Relaxed structures from a DFT study of S on O's site in Ga2O3 (C2/m)

They can include metastable forms and reference structures, such as a clean host or a free molecule. Learned potentials proposed many of the starting structures, and made any amorphous part.

A periodic cell (Ga68O101S, charge +2), relaxed in HSE06:
170
Lattice="-3.3664 -4.563 -11.2802 -1.3865 -12.168 5.6401 -10.8923 6.084 -5.6401" pbc="T T T"
Ga -13.56 1.545 -15.258
Ga -13.574 -1.502 -15.244
O -13.104 -4.552 -13.487
O -13.113 -1.511 -13.474
O -13.08 1.542 -13.492
Ga -10.195 -3.039 -12.937
Ga -10.196 -0.005 -12.943
O -9.222 -4.567 -12.642
O -9.211 -1.522 -12.647
Ga -13.457 -6.068 -12.314
Ga -13.401 -3.045 -12.317
Ga -13.375 0.031 -12.324
O -5.399 -4.533 -11.708
O -11.54 -6.074 -11.634
O -11.531 -3.049 -11.629
O -11.531 -0.011 -11.638
O -7.464 -6.061 -11.058
O -13.609 -7.594 -10.92
O -13.598 -4.565 -10.912
O -7.459 -3.041 -10.929
O -13.6 -1.532 -10.91
Ga -5.527 -5.915 -10.371
Ga -11.725 -10.66 -10.228
Ga -11.742 -7.625 -10.242
Ga -11.718 -4.575 -10.226
Ga -5.572 -2.963 -10.242
Ga -11.686 -1.538 -10.234
Ga -11.699 1.521 -10.229
O -9.818 -7.668 -9.961
Ga -8.866 -6.137 -9.881
O -3.688 -6.067 -9.87
O -9.774 -1.549 -9.887
O -9.8 1.503 -9.893
O -9.774 -4.591 -9.842
Ga -8.816 -9.179 -9.612
Ga -8.767 -3.06 -9.597
Ga -8.802 -0.013 -9.619
O -12.068 -12.172 -9.066
O -12.046 -9.136 -9.077
O -12.032 -6.098 -9.079
O -5.906 -4.476 -9.11
O -12.033 -3.059 -9.071
O -5.928 -1.481 -9.067
O -12.043 -0.019 -9.09
O -12.022 3.043 -9.069
S -6.473 -7.357 -8.758
O -7.868 -6.588 -8.267
O -8.336 -12.2 -7.851
O -8.397 -9.201 -7.815
O -8.339 -3.057 -7.806
O -8.361 0.018 -7.838
Ga -5.452 -13.675 -7.299
Ga -5.48 -10.625 -7.32
Ga -11.571 -9.132 -7.309
Ga -11.579 -6.096 -7.31
Ga -5.448 -4.533 -7.332
Ga -11.569 -3.066 -7.303
Ga -5.451 -1.506 -7.297
Ga -11.56 -0.03 -7.336
Ga -11.587 3.037 -7.294
O -10.541 -7.598 -7.073
O -10.53 -4.594 -7.058
O -4.477 -12.142 -7.03
O -10.602 -10.657 -6.997
O -4.434 -9.134 -6.988
O -4.46 -3.025 -7.013
O -10.584 -1.545 -7.005
O -10.629 1.508 -6.969
O -10.619 4.564 -6.986
Ga -5.294 -7.563 -6.851
O -4.396 -6 -6.92
Ga -8.69 -13.707 -6.691
Ga -8.692 -10.715 -6.671
Ga -2.533 -3.026 -6.697
Ga -8.678 -1.476 -6.686
Ga -8.703 1.531 -6.665
Ga -8.707 -7.747 -6.585
Ga -8.722 -4.406 -6.492
O -6.796 -13.681 -6.004
O -6.8 -10.635 -5.995
O -12.909 -9.112 -6.01
O -12.913 -6.082 -6.024
O -6.824 -4.604 -6.048
O -12.914 -3.067 -6.01
O -6.805 -1.518 -5.998
O -6.812 1.522 -5.989
O -6.831 -7.615 -5.851
O -8.865 -6.08 -5.387
O -8.847 -12.171 -5.275
O -2.674 -4.543 -5.27
O -2.692 -1.52 -5.299
O -8.878 0.023 -5.263
O -8.878 3.039 -5.258
O -8.864 -9.15 -5.227
O -8.851 -2.995 -5.213
Ga -6.954 -12.145 -4.592
Ga -13.088 -7.614 -4.611
Ga -6.933 -3.008 -4.568
Ga -6.969 0.021 -4.586
Ga -6.977 3.042 -4.577
Ga -6.981 -9.134 -4.498
Ga -6.966 -6.089 -4.536
O -5.045 -15.193 -4.283
O -5.048 -12.157 -4.276
O -5.048 -9.105 -4.271
O -11.165 -7.605 -4.306
O -5.039 -6.11 -4.265
O -11.152 -4.549 -4.311
O -5.038 -3.057 -4.289
O -11.203 -1.494 -4.271
O -5.051 -0.007 -4.273
O -11.276 1.566 -4.206
Ga -4.058 -13.675 -3.984
Ga -4.063 -10.638 -3.988
Ga -10.197 -6.082 -4.003
Ga -4.041 -4.578 -4.009
Ga -4.049 -1.525 -4.028
Ga -10.229 0.034 -3.97
Ga -10.225 -9.139 -3.946
Ga -4.015 -7.615 -3.941
Ga -10.229 -3.007 -3.935
O -7.306 -10.651 -3.403
O -7.36 -7.591 -3.379
O -7.307 -4.554 -3.45
O -7.302 -1.505 -3.44
O -7.308 1.524 -3.422
O -3.562 -1.531 -2.264
O -3.585 -13.68 -2.217
O -3.595 -10.643 -2.217
O -9.767 -9.124 -2.18
O -3.583 -7.621 -2.183
O -9.754 -6.081 -2.226
O -3.594 -4.577 -2.224
O -9.733 -3.022 -2.187
O -3.595 1.524 -2.234
Ga -6.855 -4.558 -1.659
Ga -6.86 -1.512 -1.674
Ga -6.84 -10.649 -1.628
Ga -6.86 -7.61 -1.619
O -5.844 -12.163 -1.358
O -5.853 -9.123 -1.37
O -5.869 -6.082 -1.386
O -11.98 -4.546 -1.388
O -5.857 -3.035 -1.399
Ga -3.924 -12.166 -1.066
Ga -3.975 -6.107 -1.073
Ga -10.078 -4.56 -1.052
Ga -3.938 -3.042 -1.122
Ga -3.936 0.009 -1.13
Ga -3.936 -9.146 -1.04
Ga -10.086 -7.595 -1.04
O -2.042 -6.135 -0.421
O -8.201 -4.573 -0.374
O -8.21 -7.61 -0.344
O -2.047 -3.059 -0.316
O -4.112 -4.601 0.33
O -4.088 -10.653 0.351
O -4.095 -7.624 0.362
O -10.25 -6.082 0.356
Ga -2.205 -4.717 0.85
Ga -2.192 -10.656 1.026
Ga -2.219 -7.65 1.048
O -6.444 -9.139 1.36
O -6.438 -6.119 1.361
Ga -5.446 -10.653 1.631
Ga -5.444 -7.634 1.659
O -2.512 -12.171 2.174
O -2.53 -9.148 2.202
O -2.555 -6.08 2.172
Ga -2.051 -12.153 3.936

A periodic cell (Ga68O101S), relaxed in HSE06:
170
Lattice="-3.3664 -4.563 -11.2802 -1.3865 -12.168 5.6401 -10.8923 6.084 -5.6401" pbc="T T T"
Ga -13.566 1.525 -15.261
O -13.107 -4.562 -13.486
O -13.123 -1.515 -13.489
O -13.116 1.517 -13.486
Ga -10.21 -3.054 -12.938
Ga -10.214 -0.013 -12.934
O -9.208 -4.573 -12.673
O -9.223 -1.533 -12.647
Ga -13.444 -6.081 -12.33
Ga -13.458 -3.034 -12.337
Ga -13.465 0.001 -12.327
O -11.547 -6.081 -11.656
O -5.398 -4.558 -11.67
O -11.569 -3.032 -11.658
O -11.562 -0.003 -11.645
O -7.442 -6.082 -11.036
O -13.602 -7.598 -10.918
O -13.608 -4.567 -10.919
O -7.462 -3.049 -10.917
O -13.614 -1.518 -10.917
Ga -5.549 -6.084 -10.254
Ga -5.553 -3.029 -10.255
Ga -11.711 -10.653 -10.226
Ga -11.74 -7.619 -10.237
Ga -11.742 -4.548 -10.246
Ga -11.719 -1.516 -10.243
Ga -11.722 1.519 -10.242
O -9.832 -7.647 -9.973
O -9.834 -4.523 -9.98
Ga -8.903 -6.085 -9.906
O -3.64 -6.083 -9.939
O -9.803 -1.52 -9.91
O -9.809 1.518 -9.91
Ga -8.797 -9.132 -9.603
Ga -8.803 -3.037 -9.612
Ga -8.818 0 -9.623
O -12.054 -12.173 -9.068
O -12.06 -9.134 -9.07
O -5.816 -7.63 -9.108
O -12.03 -6.082 -9.082
O -5.819 -4.537 -9.112
O -12.062 -3.033 -9.078
O -5.903 -1.516 -9.081
O -12.059 0.002 -9.079
O -12.047 3.044 -9.089
S -7.926 -6.087 -7.953
O -8.347 0.029 -7.853
O -8.35 -12.201 -7.843
O -8.362 -9.188 -7.822
O -8.363 -2.983 -7.833
Ga -5.451 -13.69 -7.301
Ga -5.457 -10.648 -7.295
Ga -11.596 -9.142 -7.299
Ga -5.484 -7.603 -7.294
Ga -11.578 -6.084 -7.305
Ga -5.481 -4.562 -7.3
Ga -11.599 -3.027 -7.306
Ga -5.451 -1.519 -7.305
Ga -11.598 0.01 -7.306
Ga -11.584 3.047 -7.316
O -4.464 -12.169 -7.01
O -10.61 -10.663 -7.001
O -4.477 -9.125 -7.004
O -10.603 -7.618 -7.012
O -4.489 -6.082 -6.998
O -10.604 -4.55 -7.016
O -4.47 -3.042 -7.013
O -10.609 -1.508 -7.009
O -10.601 1.525 -7.024
O -10.593 4.564 -7.028
Ga -8.696 -13.711 -6.679
Ga -8.69 -10.7 -6.68
Ga -2.556 -3.044 -6.698
Ga -8.687 -1.471 -6.691
Ga -8.69 1.536 -6.682
Ga -8.72 -7.721 -6.575
Ga -8.721 -4.45 -6.584
O -6.796 -13.695 -6.007
O -6.798 -10.669 -5.992
O -12.941 -9.133 -6.01
O -12.923 -6.085 -6.012
O -6.794 -1.501 -6.007
O -6.794 1.526 -6.002
O -6.765 -7.673 -5.917
O -6.764 -4.497 -5.924
O -8.855 -12.179 -5.273
O -2.719 -4.563 -5.281
O -8.861 -3.017 -5.251
O -2.7 -1.516 -5.3
O -8.848 0.006 -5.284
O -8.849 3.041 -5.273
O -8.861 -9.155 -5.241
O -8.846 -6.085 -5.229
Ga -6.954 -12.167 -4.591
Ga -6.933 -9.132 -4.559
Ga -13.094 -7.606 -4.607
Ga -6.933 -3.036 -4.576
Ga -6.95 0.008 -4.608
Ga -6.961 3.041 -4.585
Ga -6.963 -6.084 -4.548
O -5.024 -15.198 -4.292
O -5.039 -12.166 -4.267
O -11.181 -7.608 -4.275
O -11.179 -4.566 -4.273
O -5.028 -3.03 -4.255
O -11.186 -1.521 -4.266
O -5.039 0.007 -4.281
O -11.166 1.506 -4.292
O -5.027 -9.134 -4.236
O -5.048 -6.085 -4.246
Ga -4.052 -13.684 -3.981
Ga -4.047 -10.653 -3.97
Ga -10.216 -9.133 -3.955
Ga -4.053 -7.603 -3.97
Ga -10.2 -6.088 -3.955
Ga -4.059 -4.563 -3.985
Ga -10.212 -3.04 -3.96
Ga -4.041 -1.509 -4.012
Ga -10.187 -0.007 -3.982
Ga -10.205 3.037 -3.984
O -7.306 -1.513 -3.453
O -7.29 -10.65 -3.425
O -7.3 -7.61 -3.398
O -7.297 -4.552 -3.403
O -7.298 1.516 -3.435
O -3.554 -1.517 -2.257
O -3.588 -13.69 -2.211
O -3.58 -10.65 -2.2
O -9.735 -9.118 -2.194
O -3.595 -7.601 -2.194
O -9.74 -6.086 -2.188
O -3.593 -4.571 -2.21
O -9.736 -3.041 -2.196
O -3.592 1.522 -2.218
Ga -6.831 -10.648 -1.651
Ga -6.85 -1.52 -1.688
Ga -6.831 -7.604 -1.632
Ga -6.831 -4.555 -1.634
O -5.841 -12.169 -1.374
O -5.843 -9.129 -1.358
O -11.982 -4.561 -1.383
O -5.839 -3.026 -1.382
O -5.847 -6.079 -1.348
Ga -3.925 -12.17 -1.053
Ga -3.906 -3.036 -1.096
Ga -3.907 -0.007 -1.096
Ga -3.93 -9.126 -1.044
Ga -10.073 -7.602 -1.029
Ga -3.937 -6.081 -1.034
Ga -10.074 -4.566 -1.041
O -2.041 -9.123 -0.362
O -2.044 -6.082 -0.363
O -8.193 -4.571 -0.36
O -2.033 -3.043 -0.388
O -8.182 -7.606 -0.347
O -4.09 -10.648 0.361
O -4.096 -7.606 0.372
O -10.235 -6.085 0.37
O -4.093 -4.556 0.371
Ga -2.201 -10.648 1.04
Ga -2.19 -4.577 1.031
Ga -2.209 -7.607 1.053
O -6.433 -9.126 1.371
O -6.431 -6.086 1.383
Ga -5.439 -10.641 1.648
Ga -5.444 -7.608 1.664
O -2.533 -12.169 2.191
O -2.537 -9.131 2.204
O -2.542 -6.089 2.207
Ga -2.073 -12.168 3.965

A periodic cell (Ga68O101S, charge +2), relaxed in DD-r2SCAN (26.5% exact exchange):
170
Lattice="-3.3153 -4.5262 -11.2031 -1.3831 -12.0698 5.6015 -10.7797 6.0349 -5.6015" pbc="T T T"
Ga -13.401 1.531 -15.153
Ga -13.416 -1.49 -15.139
O -12.947 -4.518 -13.396
O -12.958 -1.5 -13.381
O -12.925 1.529 -13.4
Ga -10.085 -0.006 -12.856
Ga -10.083 -3.016 -12.85
O -9.113 -4.532 -12.56
O -9.101 -1.511 -12.565
Ga -13.308 -6.021 -12.231
Ga -13.25 -3.024 -12.234
Ga -13.225 0.03 -12.238
O -11.409 -6.027 -11.551
O -5.327 -4.494 -11.623
O -11.4 -0.013 -11.554
O -11.4 -3.026 -11.547
O -7.379 -6.011 -10.977
O -13.466 -7.534 -10.85
O -7.375 -3.018 -10.86
O -13.454 -4.53 -10.841
O -13.458 -1.52 -10.84
Ga -5.461 -5.869 -10.299
Ga -11.601 -10.576 -10.16
Ga -11.617 -7.565 -10.174
Ga -11.593 -4.538 -10.156
Ga -5.503 -2.942 -10.175
Ga -11.562 -1.525 -10.165
Ga -11.574 1.509 -10.158
O -9.712 -7.607 -9.89
Ga -8.77 -6.086 -9.808
O -3.639 -6.018 -9.799
O -9.671 -4.55 -9.775
O -9.669 -1.536 -9.817
O -9.694 1.49 -9.822
Ga -8.699 -0.014 -9.553
Ga -8.716 -9.109 -9.548
Ga -8.664 -3.034 -9.532
O -11.949 -12.075 -9.005
O -11.927 -9.064 -9.016
O -11.913 -6.05 -9.018
O -5.844 -4.44 -9.046
O -11.916 -3.034 -9.009
O -5.866 -1.472 -9.006
O -11.925 -0.019 -9.026
O -11.902 3.019 -9.006
S -6.394 -7.299 -8.687
O -7.786 -6.532 -8.199
O -8.238 -12.1 -7.798
O -8.305 -9.129 -7.765
O -8.241 -3.035 -7.755
O -8.263 0.016 -7.785
Ga -5.422 -10.541 -7.27
Ga -11.456 -9.059 -7.26
Ga -11.466 -6.048 -7.261
Ga -5.387 -4.497 -7.283
Ga -11.455 -3.043 -7.254
Ga -11.446 -0.032 -7.285
Ga -5.394 -13.564 -7.25
Ga -5.393 -1.495 -7.249
Ga -11.474 3.012 -7.242
O -4.421 -12.045 -6.985
O -10.491 -10.572 -6.952
O -10.432 -7.537 -7.028
O -10.42 -4.56 -7.015
O -4.403 -3 -6.967
O -10.472 -1.535 -6.96
O -4.375 -9.067 -6.94
O -4.338 -5.949 -6.872
O -10.518 1.494 -6.922
O -10.507 4.526 -6.94
Ga -5.223 -7.504 -6.79
Ga -8.596 -13.596 -6.646
Ga -8.6 -10.627 -6.624
Ga -2.496 -3.003 -6.649
Ga -8.585 -1.468 -6.639
Ga -8.61 1.517 -6.62
Ga -8.613 -7.683 -6.545
Ga -8.628 -4.378 -6.456
O -6.721 -13.57 -5.961
O -6.724 -10.549 -5.95
O -12.775 -9.039 -5.965
O -12.78 -6.033 -5.978
O -6.747 -4.57 -6.005
O -12.781 -3.043 -5.965
O -6.729 -1.507 -5.955
O -6.737 1.509 -5.945
O -6.755 -7.557 -5.811
O -8.774 -6.033 -5.354
O -2.661 -1.508 -5.264
O -8.758 -12.074 -5.243
O -8.776 -9.078 -5.197
O -2.643 -4.506 -5.237
O -8.762 -2.974 -5.185
O -8.789 0.021 -5.23
O -8.789 3.013 -5.226
Ga -6.884 -12.049 -4.561
Ga -12.959 -7.552 -4.579
Ga -6.898 0.018 -4.556
Ga -6.912 -9.063 -4.471
Ga -6.896 -6.042 -4.507
Ga -6.864 -2.986 -4.54
Ga -6.907 3.016 -4.548
O -4.993 -15.071 -4.251
O -11.055 -7.544 -4.274
O -11.042 -4.513 -4.28
O -4.987 -3.035 -4.257
O -4.996 -12.06 -4.244
O -4.996 -9.031 -4.239
O -4.987 -6.064 -4.234
O -11.092 -1.482 -4.24
O -5 -0.009 -4.241
O -11.166 1.554 -4.173
Ga -4.009 -13.565 -3.956
Ga -4.014 -10.553 -3.961
Ga -10.088 -6.034 -3.977
Ga -3.993 -4.543 -3.98
Ga -4.001 -1.515 -3.998
Ga -10.119 -9.066 -3.92
Ga -3.963 -7.555 -3.91
Ga -10.12 -2.983 -3.911
Ga -10.121 0.034 -3.943
O -7.24 -10.567 -3.38
O -7.295 -7.531 -3.358
O -7.242 -4.519 -3.428
O -7.236 -1.495 -3.418
O -7.243 1.51 -3.399
O -3.54 -13.571 -2.202
O -3.551 -10.558 -2.203
O -9.666 -9.052 -2.167
O -3.537 -7.561 -2.166
O -9.653 -6.033 -2.212
O -3.549 -4.542 -2.208
O -9.629 -2.999 -2.174
O -3.52 -1.52 -2.245
O -3.551 1.511 -2.22
Ga -6.793 -4.522 -1.65
Ga -6.799 -1.502 -1.665
Ga -6.779 -10.564 -1.618
Ga -6.799 -7.55 -1.61
O -5.785 -12.066 -1.352
O -5.794 -9.051 -1.365
O -5.811 -6.035 -1.381
O -11.863 -4.509 -1.381
O -5.799 -3.011 -1.391
Ga -3.885 -12.069 -1.057
Ga -3.934 -6.059 -1.064
Ga -3.9 -3.019 -1.111
Ga -3.897 0.01 -1.12
Ga -3.897 -9.074 -1.032
Ga -9.989 -7.535 -1.034
Ga -9.98 -4.524 -1.046
O -2.021 -6.086 -0.412
O -8.121 -4.538 -0.369
O -8.132 -7.55 -0.34
O -2.028 -3.033 -0.309
O -4.054 -10.568 0.345
O -10.158 -6.035 0.35
O -4.079 -4.563 0.326
O -4.061 -7.562 0.356
Ga -2.189 -4.677 0.85
Ga -2.175 -10.571 1.019
Ga -2.203 -7.588 1.039
O -6.39 -9.067 1.353
O -6.386 -6.074 1.352
Ga -5.394 -10.569 1.62
Ga -5.393 -7.574 1.648
O -2.502 -12.073 2.16
O -2.519 -9.074 2.187
O -2.545 -6.032 2.158
Ga -2.044 -12.054 3.91

A periodic cell (Ga68O101S), relaxed in DD-r2SCAN (26.5% exact exchange):
170
Lattice="-3.3153 -4.5262 -11.2031 -1.3831 -12.0698 5.6015 -10.7797 6.0349 -5.6015" pbc="T T T"
Ga -13.408 1.513 -15.156
O -12.953 -4.525 -13.392
O -12.97 -1.503 -13.396
O -12.963 1.505 -13.393
Ga -10.096 -3.029 -12.847
Ga -10.101 -0.013 -12.845
O -9.098 -4.537 -12.587
O -9.112 -1.52 -12.561
Ga -13.309 -3.009 -12.251
Ga -13.295 -6.032 -12.243
Ga -13.316 0 -12.242
O -11.415 -6.032 -11.571
O -5.324 -4.521 -11.587
O -11.44 -3.007 -11.574
O -11.432 -0.003 -11.561
O -7.353 -6.033 -10.961
O -13.458 -7.535 -10.846
O -13.465 -4.531 -10.847
O -7.375 -3.026 -10.844
O -13.47 -1.505 -10.845
Ga -11.585 -10.567 -10.156
Ga -11.615 -7.558 -10.167
Ga -5.481 -6.035 -10.183
Ga -11.618 -4.511 -10.175
Ga -5.483 -3.005 -10.185
Ga -11.593 -1.504 -10.172
Ga -11.597 1.506 -10.171
O -9.727 -7.589 -9.905
O -3.589 -6.034 -9.871
O -9.729 -4.483 -9.912
Ga -8.808 -6.035 -9.847
O -9.697 -1.509 -9.838
O -9.702 1.505 -9.838
Ga -8.715 -0.001 -9.555
Ga -8.693 -9.058 -9.535
Ga -8.698 -3.012 -9.544
O -11.933 -12.074 -9.004
O -11.94 -9.061 -9.006
O -5.745 -7.571 -9.045
O -11.908 -6.033 -9.018
O -5.748 -4.498 -9.048
O -11.943 -3.008 -9.014
O -5.839 -1.505 -9.017
O -11.938 0.001 -9.016
O -11.926 3.019 -9.026
S -7.843 -6.038 -7.905
O -8.251 -12.101 -7.788
O -8.262 -9.115 -7.767
O -8.264 -2.958 -7.777
O -8.248 0.029 -7.798
Ga -5.393 -13.58 -7.251
Ga -11.461 -6.035 -7.254
Ga -11.483 -3.002 -7.255
Ga -5.393 -1.507 -7.254
Ga -11.481 0.01 -7.255
Ga -11.466 3.023 -7.266
Ga -5.4 -10.563 -7.244
Ga -11.481 -9.069 -7.249
Ga -5.424 -7.543 -7.243
Ga -5.421 -4.524 -7.249
O -4.409 -12.071 -6.964
O -10.496 -10.577 -6.954
O -4.421 -9.052 -6.956
O -10.491 -7.558 -6.963
O -4.434 -6.034 -6.95
O -10.493 -4.512 -6.967
O -4.414 -3.017 -6.964
O -10.495 -1.496 -6.962
O -10.486 1.513 -6.979
O -10.478 4.527 -6.983
Ga -8.601 -13.599 -6.632
Ga -8.596 -10.613 -6.632
Ga -2.519 -3.019 -6.65
Ga -8.593 -1.46 -6.642
Ga -8.595 1.523 -6.634
Ga -8.626 -7.658 -6.529
Ga -8.627 -4.414 -6.537
O -6.719 -13.584 -5.961
O -12.807 -9.06 -5.964
O -12.789 -6.035 -5.966
O -6.718 -1.489 -5.96
O -6.717 1.514 -5.955
O -6.722 -10.583 -5.946
O -6.691 -7.611 -5.874
O -6.69 -4.461 -5.88
O -2.668 -1.504 -5.266
O -8.758 0.006 -5.25
O -8.765 -12.082 -5.239
O -8.772 -9.083 -5.206
O -8.756 -6.036 -5.197
O -2.688 -4.526 -5.247
O -8.772 -2.991 -5.217
O -8.759 3.016 -5.239
Ga -6.883 -12.069 -4.558
Ga -12.965 -7.545 -4.575
Ga -6.879 0.009 -4.575
Ga -6.89 3.016 -4.553
Ga -6.864 -9.06 -4.527
Ga -6.891 -6.034 -4.517
Ga -6.864 -3.01 -4.544
O -4.97 -15.074 -4.261
O -11.053 1.492 -4.261
O -4.988 -12.067 -4.234
O -4.976 -9.06 -4.203
O -11.071 -7.547 -4.242
O -4.997 -6.036 -4.213
O -11.069 -4.529 -4.239
O -4.977 -3.005 -4.22
O -11.076 -1.508 -4.233
O -4.987 0.007 -4.247
Ga -4.002 -13.572 -3.952
Ga -4.011 -4.526 -3.956
Ga -3.992 -1.497 -3.983
Ga -10.079 -0.008 -3.953
Ga -10.098 3.012 -3.956
Ga -3.999 -10.566 -3.941
Ga -10.109 -9.061 -3.925
Ga -4.004 -7.542 -3.942
Ga -10.094 -6.039 -3.927
Ga -10.104 -3.016 -3.931
O -7.224 -10.566 -3.399
O -7.234 -7.549 -3.374
O -7.231 -4.515 -3.378
O -7.241 -1.499 -3.428
O -7.232 1.504 -3.409
O -3.542 -13.579 -2.195
O -3.535 -10.563 -2.184
O -9.631 -9.045 -2.178
O -3.55 -7.54 -2.178
O -9.636 -6.038 -2.174
O -3.548 -4.535 -2.195
O -9.632 -3.016 -2.18
O -3.51 -1.505 -2.24
O -3.547 1.511 -2.202
Ga -6.789 -1.507 -1.677
Ga -6.77 -10.563 -1.638
Ga -6.77 -7.543 -1.621
Ga -6.769 -4.518 -1.622
O -5.782 -12.071 -1.365
O -11.864 -4.524 -1.376
O -5.78 -3 -1.374
O -5.784 -9.055 -1.35
O -5.788 -6.03 -1.341
Ga -3.865 -3.013 -1.087
Ga -3.867 -0.006 -1.086
Ga -3.885 -12.072 -1.044
Ga -3.89 -9.052 -1.035
Ga -9.975 -7.541 -1.021
Ga -3.897 -6.032 -1.026
Ga -9.976 -4.53 -1.033
O -2.02 -9.049 -0.354
O -2.023 -6.034 -0.356
O -8.114 -4.534 -0.354
O -2.011 -3.02 -0.382
O -8.102 -7.544 -0.34
O -4.055 -10.562 0.356
O -4.062 -7.544 0.367
O -10.141 -6.035 0.364
O -4.058 -4.518 0.366
Ga -2.184 -10.562 1.033
Ga -2.192 -7.545 1.046
Ga -2.171 -4.541 1.024
O -6.378 -9.052 1.365
O -6.375 -6.036 1.377
Ga -5.387 -10.555 1.639
Ga -5.391 -7.546 1.655
O -2.521 -12.071 2.177
O -2.526 -9.058 2.19
O -2.53 -6.04 2.194
Ga -2.064 -12.07 3.938

A periodic cell (Ga68O101S, charge +2), relaxed in r2SCAN:
170
Lattice="-3.3555 -4.5596 -11.2827 -1.3864 -12.1589 5.6413 -10.8701 6.0794 -5.6413" pbc="T T T"
Ga -13.524 1.543 -15.258
Ga -13.538 -1.501 -15.245
O -13.056 -4.551 -13.491
O -13.066 -1.512 -13.477
O -13.033 1.54 -13.494
Ga -10.177 -3.038 -12.944
Ga -10.179 -0.007 -12.95
O -9.188 -1.522 -12.656
O -9.2 -4.565 -12.65
Ga -13.427 -6.065 -12.319
Ga -13.368 -3.046 -12.321
Ga -13.343 0.03 -12.326
O -5.383 -4.527 -11.702
O -11.513 -6.072 -11.631
O -11.502 -3.048 -11.626
O -11.502 -0.012 -11.633
O -7.451 -6.056 -11.058
O -13.585 -7.59 -10.93
O -13.573 -4.563 -10.921
O -7.446 -3.041 -10.94
O -13.575 -1.531 -10.92
Ga -5.516 -5.916 -10.367
Ga -11.703 -10.653 -10.232
Ga -11.72 -7.62 -10.245
Ga -11.696 -4.571 -10.227
Ga -5.558 -2.965 -10.246
Ga -11.664 -1.536 -10.235
Ga -11.676 1.52 -10.23
O -9.8 -7.663 -9.957
Ga -8.85 -6.13 -9.876
O -3.678 -6.062 -9.866
O -9.756 -1.548 -9.885
O -9.781 1.501 -9.889
O -9.76 -4.584 -9.839
Ga -8.795 -9.176 -9.615
Ga -8.742 -3.057 -9.598
Ga -8.779 -0.014 -9.617
O -12.062 -12.164 -9.069
O -12.04 -9.131 -9.08
O -12.027 -6.094 -9.081
O -5.909 -4.473 -9.111
O -12.029 -3.056 -9.074
O -5.932 -1.483 -9.07
O -12.037 -0.019 -9.091
O -12.015 3.041 -9.071
S -6.455 -7.361 -8.758
O -7.857 -6.569 -8.251
O -8.302 -12.189 -7.852
O -8.372 -9.196 -7.819
O -8.305 -3.057 -7.81
O -8.327 0.015 -7.839
Ga -5.445 -13.665 -7.304
Ga -5.474 -10.62 -7.323
Ga -11.554 -9.126 -7.314
Ga -11.564 -6.092 -7.314
Ga -5.44 -4.528 -7.336
Ga -11.552 -3.065 -7.308
Ga -5.444 -1.505 -7.303
Ga -11.544 -0.031 -7.339
Ga -11.571 3.034 -7.297
O -10.523 -7.593 -7.081
O -10.51 -4.593 -7.066
O -4.465 -12.134 -7.037
O -10.581 -10.651 -7.003
O -4.418 -9.133 -6.995
O -4.446 -3.022 -7.018
O -10.562 -1.545 -7.011
O -10.607 1.506 -6.973
O -10.596 4.559 -6.992
Ga -5.276 -7.559 -6.851
O -4.381 -5.993 -6.926
Ga -8.671 -13.696 -6.694
Ga -8.676 -10.705 -6.671
Ga -2.525 -3.025 -6.698
Ga -8.66 -1.479 -6.686
Ga -8.685 1.528 -6.668
Ga -8.689 -7.736 -6.594
Ga -8.703 -4.412 -6.504
O -6.78 -13.67 -6.001
O -6.784 -10.627 -5.99
O -12.881 -9.107 -6.005
O -12.886 -6.078 -6.017
O -6.806 -4.602 -6.043
O -6.787 -1.517 -5.995
O -6.795 1.52 -5.985
O -6.813 -7.613 -5.851
O -8.849 -6.079 -5.393
O -8.834 -12.164 -5.282
O -2.671 -4.539 -5.277
O -2.689 -1.519 -5.304
O -8.864 0.021 -5.269
O -8.863 3.036 -5.266
O -8.851 -9.146 -5.237
O -8.837 -2.994 -5.224
Ga -6.942 -12.139 -4.592
Ga -13.065 -7.608 -4.61
Ga -6.923 -3.009 -4.571
Ga -6.957 0.018 -4.587
Ga -6.965 3.038 -4.579
Ga -6.971 -9.13 -4.501
Ga -6.955 -6.087 -4.538
O -5.037 -15.182 -4.278
O -5.04 -12.149 -4.272
O -5.041 -9.1 -4.268
O -11.146 -7.6 -4.302
O -5.031 -6.107 -4.262
O -11.134 -4.546 -4.308
O -5.031 -3.057 -4.285
O -11.183 -1.494 -4.268
O -5.044 -0.009 -4.268
O -11.256 1.565 -4.201
Ga -4.045 -13.665 -3.981
Ga -4.05 -10.631 -3.986
Ga -10.172 -6.078 -4.001
Ga -4.029 -4.576 -4.006
Ga -4.037 -1.526 -4.024
Ga -10.204 0.033 -3.968
Ga -10.201 -9.132 -3.945
Ga -4.002 -7.611 -3.939
Ga -10.203 -3.006 -3.936
O -7.312 -4.553 -3.452
O -7.311 -10.646 -3.405
O -7.365 -7.587 -3.382
O -7.306 -1.507 -3.441
O -7.313 1.521 -3.424
O -3.54 -1.531 -2.261
O -3.561 -13.671 -2.217
O -3.571 -10.637 -2.217
O -9.733 -9.119 -2.182
O -3.558 -7.617 -2.184
O -9.72 -6.078 -2.226
O -3.569 -4.575 -2.224
O -9.697 -3.021 -2.189
O -3.571 1.523 -2.235
Ga -6.848 -4.556 -1.664
Ga -6.853 -1.513 -1.678
Ga -6.833 -10.642 -1.631
Ga -6.853 -7.605 -1.624
O -5.832 -12.155 -1.364
O -5.841 -9.117 -1.378
O -5.857 -6.079 -1.393
O -11.957 -4.543 -1.393
O -5.846 -3.035 -1.403
Ga -3.917 -12.158 -1.065
Ga -3.966 -6.104 -1.074
Ga -10.059 -4.558 -1.054
Ga -3.931 -3.041 -1.12
Ga -3.928 0.01 -1.129
Ga -3.929 -9.141 -1.042
Ga -10.067 -7.592 -1.042
O -2.017 -9.144 -0.365
O -2.037 -6.132 -0.412
O -8.184 -4.571 -0.369
O -8.193 -7.606 -0.34
O -2.043 -3.055 -0.31
O -4.085 -10.647 0.345
O -10.236 -6.079 0.35
O -4.111 -4.597 0.324
O -4.093 -7.618 0.356
Ga -2.205 -4.708 0.859
Ga -2.191 -10.649 1.028
Ga -2.218 -7.643 1.047
O -6.436 -9.134 1.365
O -6.433 -6.118 1.364
Ga -5.434 -10.647 1.634
Ga -5.431 -7.63 1.662
O -2.529 -12.162 2.176
O -2.546 -9.141 2.202
O -2.571 -6.076 2.174
Ga -2.055 -12.144 3.936
